Relaxed structures from a DFT study of Ga(NMe2)3 adsorbed on bare Cu(111)

They can include metastable forms and reference structures, such as a clean host or a free molecule. Learned potentials proposed many of the starting structures, and made any amorphous part.

A slab (C6Cu108GaH18N3), relaxed in r2SCAN+rVV10 with the first 54 atoms held:
136
Lattice="13.0813 0 0 -6.5407 11.3288 0 0 0 30" pbc="T T F"
Cu 2.907 0 5
Cu 7.267 0 5
Cu 11.628 0 5
Cu 0.727 1.259 5
Cu 5.087 1.259 5
Cu 9.448 1.259 5
Cu -1.454 2.518 5
Cu 2.907 2.518 5
Cu 7.267 2.518 5
Cu 0.727 3.776 5
Cu 5.087 3.776 5
Cu 9.448 3.776 5
Cu -1.454 5.035 5
Cu 2.907 5.035 5
Cu 7.267 5.035 5
Cu -3.634 6.294 5
Cu 0.727 6.294 5
Cu 5.087 6.294 5
Cu -1.454 7.553 5
Cu 2.907 7.553 5
Cu 7.267 7.553 5
Cu -3.634 8.811 5
Cu 0.727 8.811 5
Cu 5.087 8.811 5
Cu -5.814 10.07 5
Cu -1.454 10.07 5
Cu 2.907 10.07 5
Cu 1.454 0 7.056
Cu 5.814 0 7.056
Cu 10.174 0 7.056
Cu -0.727 1.259 7.056
Cu 3.634 1.259 7.056
Cu 7.994 1.259 7.056
Cu 1.454 2.518 7.056
Cu 5.814 2.518 7.056
Cu 10.174 2.518 7.056
Cu -0.727 3.776 7.056
Cu 3.634 3.776 7.056
Cu 7.994 3.776 7.056
Cu -2.907 5.035 7.056
Cu 1.454 5.035 7.056
Cu 5.814 5.035 7.056
Cu -0.727 6.294 7.056
Cu 3.634 6.294 7.056
Cu 7.994 6.294 7.056
Cu -2.907 7.553 7.056
Cu 1.454 7.553 7.056
Cu 5.814 7.553 7.056
Cu -5.087 8.811 7.056
Cu -0.727 8.811 7.056
Cu 3.634 8.811 7.056
Cu -2.907 10.07 7.056
Cu 1.454 10.07 7.056
Cu 5.814 10.07 7.056
Cu 2.172 1.25 9.088
Cu 6.539 1.237 9.09
Cu 10.893 1.244 9.098
Cu -0.011 2.504 9.097
Cu 4.352 2.506 9.089
Cu 8.712 2.499 9.101
Cu 2.167 3.768 9.091
Cu 6.533 3.761 9.098
Cu 10.89 3.76 9.097
Cu -0.015 5.022 9.089
Cu 4.353 5.024 9.094
Cu 8.713 5.017 9.096
Cu -2.188 6.281 9.084
Cu 2.171 6.281 9.089
Cu 6.536 6.278 9.095
Cu 4.358 7.542 9.085
Cu 8.718 7.534 9.091
Cu 0.006 7.56 9.133
Cu -2.178 8.822 9.133
Cu 2.152 8.805 9.13
Cu 6.54 8.797 9.09
Cu -4.368 10.056 9.091
Cu 4.352 10.058 9.092
Cu -2.175 11.303 9.124
Cu 2.166 11.318 9.088
Cu 6.532 11.317 9.096
Cu -0.025 10.03 9.201
Cu 2.847 0 11.101
Cu 0.705 1.249 11.138
Cu 5.089 1.286 11.099
Cu 9.449 1.254 11.141
Cu 2.889 2.509 11.117
Cu 7.264 2.512 11.133
Cu 11.616 2.502 11.14
Cu 0.713 3.752 11.136
Cu 5.078 3.771 11.136
Cu 9.439 3.761 11.142
Cu -1.469 5.009 11.131
Cu 2.901 5.006 11.134
Cu 7.261 5.016 11.137
Cu 0.722 6.238 11.109
Cu 5.092 6.27 11.135
Cu 9.432 6.268 11.132
Cu -1.481 7.51 11.098
Cu 2.937 7.501 11.094
Cu 7.253 7.529 11.137
Cu -3.68 8.78 11.113
Cu 5.088 8.794 11.115
Cu 2.925 10.087 11.109
Cu 7.245 10.052 11.136
Cu 5.085 11.318 11.141
Cu 7.279 0.001 11.152
Cu 0.761 8.748 11.349
Cu -1.536 10.087 11.341
H 4.77 1.091 13.442
H 2.973 7.751 13.434
N 1.025 8.598 13.446
N -1.76 10.295 13.391
Ga 0.214 10.383 13.389
H 2.934 9.526 13.522
H -2.255 8.249 13.646
H 3.191 0.334 13.702
H 6.797 2.01 13.719
H -0.616 7.278 13.695
H 0.967 6.53 13.849
C 4.265 0.239 13.911
C 2.43 8.613 13.858
H 8.526 1.862 14.045
H -3.559 9.377 13.981
C 0.39 7.438 14.076
C -2.477 9.22 14.084
C 7.521 1.641 14.451
N 7.315 0.24 14.734
H 2.528 8.548 14.949
H 4.424 0.313 14.994
H 0.347 7.546 15.169
H -2.237 9.198 15.156
H 7.401 2.232 15.369
H 2.754 11.163 15.451
C 1.694 11.105 15.75
H 1.471 10.076 16.036
H 8.125 0.397 16.65

A slab (C6Cu108GaH18N3), relaxed in r2SCAN+rVV10 with the first 54 atoms held:
136
Lattice="13.0813 0 0 -6.5407 11.3288 0 0 0 30" pbc="T T F"
Cu 2.907 0 5
Cu 7.267 0 5
Cu 11.628 0 5
Cu 0.727 1.259 5
Cu 5.087 1.259 5
Cu 9.448 1.259 5
Cu -1.454 2.518 5
Cu 2.907 2.518 5
Cu 7.267 2.518 5
Cu 0.727 3.776 5
Cu 5.087 3.776 5
Cu 9.448 3.776 5
Cu -1.454 5.035 5
Cu 2.907 5.035 5
Cu 7.267 5.035 5
Cu -3.634 6.294 5
Cu 0.727 6.294 5
Cu 5.087 6.294 5
Cu -1.454 7.553 5
Cu 2.907 7.553 5
Cu 7.267 7.553 5
Cu -3.634 8.811 5
Cu 0.727 8.811 5
Cu 5.087 8.811 5
Cu -5.814 10.07 5
Cu -1.454 10.07 5
Cu 2.907 10.07 5
Cu 1.454 0 7.056
Cu 5.814 0 7.056
Cu 10.174 0 7.056
Cu -0.727 1.259 7.056
Cu 3.634 1.259 7.056
Cu 7.994 1.259 7.056
Cu 1.454 2.518 7.056
Cu 5.814 2.518 7.056
Cu 10.174 2.518 7.056
Cu -0.727 3.776 7.056
Cu 3.634 3.776 7.056
Cu 7.994 3.776 7.056
Cu -2.907 5.035 7.056
Cu 1.454 5.035 7.056
Cu 5.814 5.035 7.056
Cu -0.727 6.294 7.056
Cu 3.634 6.294 7.056
Cu 7.994 6.294 7.056
Cu -2.907 7.553 7.056
Cu 1.454 7.553 7.056
Cu 5.814 7.553 7.056
Cu -5.087 8.811 7.056
Cu -0.727 8.811 7.056
Cu 3.634 8.811 7.056
Cu -2.907 10.07 7.056
Cu 1.454 10.07 7.056
Cu 5.814 10.07 7.056
Cu 10.878 1.224 9.045
Cu 2.144 1.248 9.148
Cu 6.535 1.243 9.096
Cu 0.003 2.49 9.096
Cu 4.358 2.501 9.092
Cu 8.719 2.499 9.096
Cu -2.183 3.791 9.096
Cu 2.183 3.766 9.08
Cu 6.537 3.763 9.094
Cu -0.035 5.025 9.123
Cu 4.362 5.024 9.094
Cu 8.716 5.023 9.099
Cu 2.172 6.281 9.091
Cu 6.535 6.286 9.098
Cu -0.011 7.541 9.097
Cu 4.353 7.538 9.098
Cu 8.718 7.54 9.096
Cu -2.189 8.793 9.099
Cu 2.172 8.796 9.097
Cu 6.534 8.803 9.096
Cu -4.37 10.059 9.098
Cu -0.013 10.055 9.097
Cu 4.356 10.057 9.102
Cu -2.193 11.316 9.097
Cu 2.172 11.313 9.108
Cu -0.002 0.015 9.154
Cu -2.174 6.257 9.155
Cu 11.558 2.454 10.992
Cu 5.08 1.235 11.136
Cu 2.932 2.514 11.118
Cu 7.246 2.495 11.132
Cu 0.757 3.772 11.059
Cu 5.088 3.764 11.137
Cu 9.409 3.753 11.119
Cu 2.914 5.03 11.122
Cu 7.252 5.02 11.132
Cu 0.735 6.299 11.12
Cu 5.081 6.281 11.141
Cu 9.429 6.281 11.134
Cu -1.459 7.537 11.144
Cu 2.904 7.538 11.141
Cu 7.256 7.535 11.14
Cu -3.641 8.791 11.138
Cu 0.715 8.797 11.138
Cu 5.078 8.795 11.135
Cu 2.888 10.041 11.142
Cu 7.262 10.043 11.129
Cu -1.465 10.05 11.144
Cu -3.639 11.303 11.134
Cu 0.711 11.307 11.137
Cu 5.044 11.309 11.146
Cu 9.429 1.238 11.16
Cu 0.714 1.28 11.393
Cu -1.434 4.976 11.389
Ga -1.235 2.448 13.32
N 0.546 1.543 13.45
N -1.302 4.489 13.398
H 9.082 1.287 13.548
H 1.841 3.215 13.573
H 9.678 4.29 13.62
H 0.742 5.005 13.61
H 6.085 11.025 13.726
H -5.23 10.957 13.92
H 2.595 1.668 13.96
H -2.769 5.906 13.975
C 0.415 0.234 14.109
C 1.673 2.255 14.063
C -2.566 4.833 14.072
C -0.214 5.179 14.107
H -0.388 6.262 14.11
C 9.377 1.477 14.588
N 10.788 1.729 14.677
H 8.758 2.317 14.954
H 1.503 2.432 15.135
H -2.53 4.578 15.139
H 0.293 0.343 15.194
H 9.096 0.587 15.171
H -0.139 4.842 15.15
C 11.221 1.95 16.037
H -0.798 2.211 16.073
H 10.666 2.764 16.537
H 11.084 1.048 16.653

A slab (C6Cu108GaH18N3), relaxed in r2SCAN+rVV10 with the first 54 atoms held:
136
Lattice="13.0813 0 0 -6.5407 11.3288 0 0 0 30" pbc="T T F"
Cu 2.907 0 5
Cu 7.267 0 5
Cu 11.628 0 5
Cu 0.727 1.259 5
Cu 5.087 1.259 5
Cu 9.448 1.259 5
Cu -1.454 2.518 5
Cu 2.907 2.518 5
Cu 7.267 2.518 5
Cu 0.727 3.776 5
Cu 5.087 3.776 5
Cu 9.448 3.776 5
Cu -1.454 5.035 5
Cu 2.907 5.035 5
Cu 7.267 5.035 5
Cu -3.634 6.294 5
Cu 0.727 6.294 5
Cu 5.087 6.294 5
Cu -1.454 7.553 5
Cu 2.907 7.553 5
Cu 7.267 7.553 5
Cu -3.634 8.811 5
Cu 0.727 8.811 5
Cu 5.087 8.811 5
Cu -5.814 10.07 5
Cu -1.454 10.07 5
Cu 2.907 10.07 5
Cu 1.454 0 7.056
Cu 5.814 0 7.056
Cu 10.174 0 7.056
Cu -0.727 1.259 7.056
Cu 3.634 1.259 7.056
Cu 7.994 1.259 7.056
Cu 1.454 2.518 7.056
Cu 5.814 2.518 7.056
Cu 10.174 2.518 7.056
Cu -0.727 3.776 7.056
Cu 3.634 3.776 7.056
Cu 7.994 3.776 7.056
Cu -2.907 5.035 7.056
Cu 1.454 5.035 7.056
Cu 5.814 5.035 7.056
Cu -0.727 6.294 7.056
Cu 3.634 6.294 7.056
Cu 7.994 6.294 7.056
Cu -2.907 7.553 7.056
Cu 1.454 7.553 7.056
Cu 5.814 7.553 7.056
Cu -5.087 8.811 7.056
Cu -0.727 8.811 7.056
Cu 3.634 8.811 7.056
Cu -2.907 10.07 7.056
Cu 1.454 10.07 7.056
Cu 5.814 10.07 7.056
Cu 2.175 1.247 9.095
Cu 6.532 1.247 9.1
Cu 10.892 1.247 9.1
Cu -0.012 2.503 9.096
Cu 4.356 2.505 9.099
Cu 8.713 2.504 9.1
Cu 2.179 3.763 9.091
Cu 6.532 3.761 9.1
Cu 10.9 3.774 9.126
Cu -0.013 5.023 9.101
Cu 4.353 5.022 9.1
Cu 8.71 5.017 9.09
Cu -2.184 6.285 9.101
Cu 2.161 6.28 9.126
Cu 6.533 6.278 9.095
Cu -0.005 7.535 9.101
Cu 4.352 7.537 9.101
Cu 8.715 7.545 9.097
Cu -2.182 8.788 9.124
Cu 2.175 8.794 9.098
Cu 6.535 8.8 9.095
Cu -4.365 10.058 9.101
Cu -0.01 10.061 9.092
Cu 4.354 10.055 9.095
Cu -2.188 11.316 9.101
Cu 2.17 11.317 9.095
Cu 6.531 11.316 9.095
Cu 0.725 1.228 11.122
Cu 5.078 1.242 11.143
Cu 9.43 1.24 11.139
Cu 2.901 2.494 11.138
Cu 7.252 2.498 11.141
Cu 11.611 2.486 11.139
Cu 0.735 3.752 11.1
Cu 5.077 3.754 11.143
Cu 9.423 3.754 11.142
Cu 2.905 5.006 11.143
Cu 7.25 5.013 11.138
Cu 5.078 6.269 11.141
Cu 9.422 6.261 11.1
Cu 2.91 7.535 11.14
Cu 7.241 7.532 11.12
Cu -3.653 8.803 11.139
Cu 0.71 8.811 11.105
Cu 5.079 8.795 11.136
Cu -1.461 10.062 11.143
Cu 2.901 10.064 11.121
Cu 7.252 10.051 11.136
Cu -3.642 11.314 11.141
Cu 0.716 11.315 11.139
Cu 5.078 11.305 11.134
Cu -1.466 5.042 11.186
Cu 0.694 6.261 11.187
Cu -1.442 7.522 11.184
H -1.312 2.723 13.169
H 2.605 7.564 13.171
H -3.514 8.543 13.155
H 0.282 3.44 13.532
Ga -0.745 6.276 13.529
H -3.714 6.81 13.535
H 1.19 8.584 13.544
H 9.696 4.102 13.818
H 2.453 5.077 13.816
H -1.277 9.634 13.846
C -0.735 3.34 13.922
C -3.286 7.74 13.921
C 1.787 7.753 13.929
N -1.346 4.598 14.186
N 1.005 6.594 14.197
N -1.897 7.626 14.206
C 10.373 4.434 14.633
C 1.832 5.496 14.636
C -1.352 8.883 14.661
H -0.702 2.708 14.823
H -3.858 8.046 14.81
H 2.323 8.095 14.828
H -3.095 5.365 15.045
H 1.225 4.695 15.054
H -0.363 8.743 15.094
H 10.322 3.665 15.414
H 2.53 5.838 15.41
H -2.004 9.319 15.428

A slab (C6Cu108GaH18N3), relaxed in rev-vdW-DF2 with the first 54 atoms held:
136
Lattice="13.2553 0 0 -6.6277 11.4794 0 0 0 30.399" pbc="T T F"
Cu 2.946 0 5.066
Cu 7.364 0 5.066
Cu 11.783 0 5.066
Cu 0.737 1.276 5.066
Cu 5.155 1.276 5.066
Cu 9.574 1.276 5.066
Cu -1.473 2.551 5.066
Cu 2.946 2.551 5.066
Cu 7.364 2.551 5.066
Cu 0.737 3.826 5.066
Cu 5.155 3.826 5.066
Cu 9.574 3.826 5.066
Cu -1.473 5.102 5.066
Cu 2.946 5.102 5.066
Cu 7.364 5.102 5.066
Cu -3.682 6.378 5.066
Cu 0.737 6.378 5.066
Cu 5.155 6.378 5.066
Cu -1.473 7.654 5.066
Cu 2.946 7.654 5.066
Cu 7.364 7.654 5.066
Cu -3.682 8.928 5.066
Cu 0.737 8.928 5.066
Cu 5.155 8.928 5.066
Cu -5.891 10.204 5.066
Cu -1.473 10.204 5.066
Cu 2.946 10.204 5.066
Cu 1.473 0 7.15
Cu 5.891 0 7.15
Cu 10.309 0 7.15
Cu -0.737 1.276 7.15
Cu 3.682 1.276 7.15
Cu 8.1 1.276 7.15
Cu 1.473 2.551 7.15
Cu 5.891 2.551 7.15
Cu 10.309 2.551 7.15
Cu -0.737 3.826 7.15
Cu 3.682 3.826 7.15
Cu 8.1 3.826 7.15
Cu -2.946 5.102 7.15
Cu 1.473 5.102 7.15
Cu 5.891 5.102 7.15
Cu -0.737 6.378 7.15
Cu 3.682 6.378 7.15
Cu 8.1 6.378 7.15
Cu -2.946 7.654 7.15
Cu 1.473 7.654 7.15
Cu 5.891 7.654 7.15
Cu -5.155 8.928 7.15
Cu -0.737 8.928 7.15
Cu 3.682 8.928 7.15
Cu -2.946 10.204 7.15
Cu 1.473 10.204 7.15
Cu 5.891 10.204 7.15
Cu 6.625 1.246 9.21
Cu 2.198 1.264 9.204
Cu 11.034 1.257 9.218
Cu -0.015 2.534 9.216
Cu 4.408 2.535 9.206
Cu 8.826 2.529 9.218
Cu 2.193 3.814 9.21
Cu 6.617 3.807 9.216
Cu 11.033 3.807 9.217
Cu -0.018 5.085 9.207
Cu 4.409 5.086 9.214
Cu 8.827 5.08 9.216
Cu -2.219 6.362 9.203
Cu 2.197 6.359 9.205
Cu 6.62 6.357 9.215
Cu 4.415 7.638 9.201
Cu 8.831 7.629 9.208
Cu 2.175 8.918 9.249
Cu 6.624 8.91 9.21
Cu -4.43 10.185 9.206
Cu 4.408 10.188 9.208
Cu -2.205 11.446 9.244
Cu 2.187 11.463 9.21
Cu 6.616 11.464 9.215
Cu 0.005 7.66 9.255
Cu -2.207 8.936 9.255
Cu -0.029 10.159 9.338
Cu 5.152 1.295 11.241
Cu -1.501 7.606 11.247
Cu 2.972 7.591 11.232
Cu 2.961 10.213 11.249
Cu -3.75 11.472 11.239
Cu 0.709 1.259 11.287
Cu 9.567 1.263 11.29
Cu 2.924 2.534 11.266
Cu 7.356 2.537 11.276
Cu 11.765 2.53 11.29
Cu 0.718 3.795 11.286
Cu 5.141 3.813 11.285
Cu 9.56 3.804 11.293
Cu -1.491 5.071 11.283
Cu 2.935 5.066 11.285
Cu 7.354 5.076 11.287
Cu 0.728 6.315 11.254
Cu 5.154 6.346 11.285
Cu 9.555 6.346 11.283
Cu 7.344 7.622 11.286
Cu -3.736 8.889 11.255
Cu 5.151 8.903 11.263
Cu 7.336 10.178 11.285
Cu 0.74 11.472 11.321
Cu 5.148 11.461 11.29
Cu 0.776 8.855 11.524
Cu -1.569 10.215 11.512
H 4.765 1.075 13.616
H 3.027 7.928 13.641
N 1.06 8.75 13.648
N -1.777 10.421 13.588
Ga 0.211 10.537 13.6
H 2.963 9.714 13.695
H -2.206 8.351 13.85
H 3.211 0.258 13.919
H 6.739 2.013 13.93
H -0.567 7.4 13.917
C 4.3 0.205 14.109
H 1.042 6.681 14.088
C 2.471 8.795 14.055
H -3.558 9.445 14.177
H 8.487 1.973 14.256
C 0.442 7.586 14.299
C -2.464 9.323 14.285
C 7.49 1.69 14.666
N 7.375 0.275 14.956
H 4.478 0.294 15.197
H 2.574 8.752 15.156
H 0.394 7.714 15.399
H -2.226 9.315 15.367
H 7.336 2.278 15.591
H 2.781 11.457 15.605
C 1.728 11.344 15.944
H 1.568 10.3 16.246
H 8.243 0.491 16.849

A slab (C6Cu108GaH18N3), relaxed in vdW-DF2 with the first 54 atoms held:
136
Lattice="13.7917 0 0 -6.8958 11.9439 0 0 0 31.629" pbc="T T F"
Cu 3.065 0 5.271
Cu 7.662 0 5.271
Cu 12.259 0 5.271
Cu 0.766 1.327 5.271
Cu 5.363 1.327 5.271
Cu 9.961 1.327 5.271
Cu -1.533 2.655 5.271
Cu 3.065 2.655 5.271
Cu 7.662 2.655 5.271
Cu 0.767 3.981 5.271
Cu 5.363 3.981 5.271
Cu 9.961 3.981 5.271
Cu -1.533 5.308 5.271
Cu 3.065 5.308 5.271
Cu 7.662 5.308 5.271
Cu -3.831 6.636 5.271
Cu 0.766 6.636 5.271
Cu 5.363 6.636 5.271
Cu -1.533 7.963 5.271
Cu 3.065 7.963 5.271
Cu 7.662 7.963 5.271
Cu -3.831 9.289 5.271
Cu 0.767 9.289 5.271
Cu 5.363 9.289 5.271
Cu -6.13 10.617 5.271
Cu -1.533 10.617 5.271
Cu 3.065 10.617 5.271
Cu 1.533 0 7.439
Cu 6.13 0 7.439
Cu 10.726 0 7.439
Cu -0.766 1.327 7.439
Cu 3.831 1.327 7.439
Cu 8.428 1.327 7.439
Cu 1.533 2.655 7.439
Cu 6.13 2.655 7.439
Cu 10.726 2.655 7.439
Cu -0.766 3.981 7.439
Cu 3.831 3.981 7.439
Cu 8.428 3.981 7.439
Cu -3.065 5.308 7.439
Cu 1.533 5.308 7.439
Cu 6.13 5.308 7.439
Cu -0.767 6.636 7.439
Cu 3.831 6.636 7.439
Cu 8.428 6.636 7.439
Cu -3.065 7.963 7.439
Cu 1.533 7.963 7.439
Cu 6.13 7.963 7.439
Cu -5.363 9.289 7.439
Cu -0.767 9.289 7.439
Cu 3.831 9.289 7.439
Cu -3.065 10.617 7.439
Cu 1.533 10.617 7.439
Cu 6.13 10.617 7.439
Cu 2.279 1.309 9.565
Cu 6.894 1.27 9.587
Cu 11.472 1.296 9.588
Cu -0.024 2.627 9.585
Cu 4.58 2.629 9.566
Cu 9.178 2.619 9.588
Cu 6.88 3.947 9.585
Cu 2.275 3.96 9.579
Cu 11.473 3.953 9.587
Cu -0.028 5.282 9.572
Cu 4.582 5.283 9.581
Cu 9.181 5.277 9.587
Cu -2.312 6.613 9.57
Cu 2.278 6.604 9.565
Cu 6.885 6.601 9.584
Cu 4.593 7.938 9.562
Cu 9.186 7.926 9.573
Cu 0.002 7.97 9.64
Cu -2.295 9.297 9.643
Cu 2.248 9.27 9.626
Cu 6.889 9.26 9.579
Cu -4.614 10.584 9.569
Cu 4.581 10.59 9.571
Cu -2.294 11.89 9.623
Cu 2.258 11.914 9.586
Cu 6.879 11.918 9.583
Cu -0.036 10.558 9.778
Cu 0.721 1.299 11.747
Cu 5.352 1.352 11.67
Cu 3.031 2.623 11.722
Cu 7.649 2.625 11.733
Cu 0.737 3.931 11.747
Cu 5.341 3.956 11.743
Cu 3.048 5.249 11.745
Cu -1.56 5.264 11.744
Cu 7.647 5.265 11.749
Cu 0.752 6.541 11.704
Cu 5.362 6.582 11.745
Cu 9.934 6.59 11.745
Cu -1.571 7.901 11.704
Cu 3.104 7.864 11.664
Cu 7.632 7.912 11.748
Cu -3.908 9.23 11.709
Cu 5.354 9.246 11.72
Cu 3.09 10.615 11.688
Cu 7.619 10.573 11.747
Cu -3.938 11.931 11.677
Cu 5.351 11.91 11.75
Cu 9.949 1.302 11.752
Cu 12.231 2.62 11.752
Cu 9.94 3.944 11.755
Cu 0.775 11.915 11.865
Cu 0.838 9.16 12.048
Cu -1.69 10.637 12.042
H 5.046 1.087 14.205
N -1.754 10.892 14.202
H 3.058 8.256 14.291
N 1.109 9.132 14.264
H 3.053 10.028 14.307
Ga 0.281 10.98 14.253
H 3.507 0.282 14.535
H -2.197 8.825 14.517
H -0.553 7.822 14.558
C 4.587 0.237 14.715
H 7.059 2.008 14.691
C 2.54 9.14 14.683
H 1.022 7.065 14.75
H -3.532 9.923 14.845
H 8.809 1.961 14.941
C 0.45 7.98 14.941
C -2.447 9.794 14.938
C 7.836 1.684 15.383
N 7.726 0.246 15.67
H 4.772 0.341 15.791
H 2.634 9.121 15.775
H 0.399 8.128 16.03
H -2.193 9.802 16.007
H 2.898 11.88 16.226
H 7.723 2.254 16.315
C 1.872 11.768 16.617
H 1.724 10.729 16.914
H 8.7 0.441 17.523

The free adsorbate (C6GaH18N3), relaxed in rev-vdW-DF2:
28
C6GaH18N3
Ga 0 0 0
C 2.001 -1.54 -1.404
N 0.6 -1.235 -1.208
C -0.279 -2.001 -2.065
H 2.311 -1.357 -2.453
H 2.633 -0.915 -0.758
H 2.228 -2.603 -1.18
H -1.332 -1.762 -1.862
H -0.147 -3.091 -1.908
H -0.085 -1.803 -3.14
C 1.944 -0.533 2.07
N 1.001 0.393 1.48
C 0.93 1.66 2.175
H 1.694 -0.744 3.129
H 2.979 -0.133 2.056
H 1.944 -1.49 1.531
H 1.919 2.162 2.203
H 0.226 2.341 1.677
H 0.6 1.536 3.227
C -2.407 1.382 0.804
N -1.602 0.841 -0.27
C -2.188 1.032 -1.579
H -1.942 1.187 1.78
H -3.419 0.926 0.819
H -2.547 2.478 0.704
H -1.532 0.636 -2.365
H -2.356 2.107 -1.793
H -3.173 0.527 -1.669

The free adsorbate (C6GaH18N3), relaxed in vdW-DF2:
28
C6GaH18N3
Ga 0 0 0
C 2.027 -1.57 -1.419
N 0.61 -1.256 -1.227
C -0.279 -2.023 -2.102
H 2.338 -1.388 -2.458
H 2.65 -0.952 -0.773
H 2.243 -2.626 -1.194
H -1.322 -1.781 -1.9
H -0.151 -3.105 -1.948
H -0.079 -1.819 -3.165
C 1.977 -0.535 2.096
N 1.017 0.399 1.504
C 0.939 1.68 2.21
H 1.73 -0.745 3.147
H 3.001 -0.132 2.076
H 1.974 -1.483 1.558
H 1.919 2.179 2.237
H 0.238 2.351 1.714
H 0.61 1.55 3.252
C -2.438 1.408 0.813
N -1.628 0.854 -0.274
C -2.225 1.041 -1.598
H -1.971 1.216 1.779
H -3.441 0.956 0.83
H -2.572 2.495 0.708
H -1.572 0.644 -2.375
H -2.392 2.107 -1.812
H -3.2 0.536 -1.679
